Relaxed point defects in HfCoGa5 (P4/mmm)

Each is one defect in a periodic cell, named by the atoms that it adds and removes. Nearby atoms may have rearranged, and its site needn't be the most stable one. Unless it was free, the lattice is the bulk crystal's, which may come from another functional.

One interstitial H atom (Co2Ga10HHf2), relaxed in PBE with the lattice free:
15
Lattice="-4.0911 -4.0912 0 -8.3341 0.1517 0 20.8352 -0.3794 -6.6583" pbc="T T T"
Hf 12.514 -4.378 -6.646
Hf 8.347 -4.302 -6.597
Ga 10.41 -2.239 -6.554
Ga 2.099 -4.194 -4.592
Ga 6.224 -4.17 -4.648
Ga 4.236 -2.182 -4.648
Ga 8.302 -2.216 -4.592
Co 4.185 -4.221 -3.293
H 2.949 -1.214 -3.293
Co 4.025 -0.138 -3.293
Ga 2.099 -4.194 -1.993
Ga -0.032 -2.064 -1.993
Ga -2.11 -4.018 -1.937
Ga -4.098 -2.03 -1.937
Ga -6.258 -1.935 -0.031
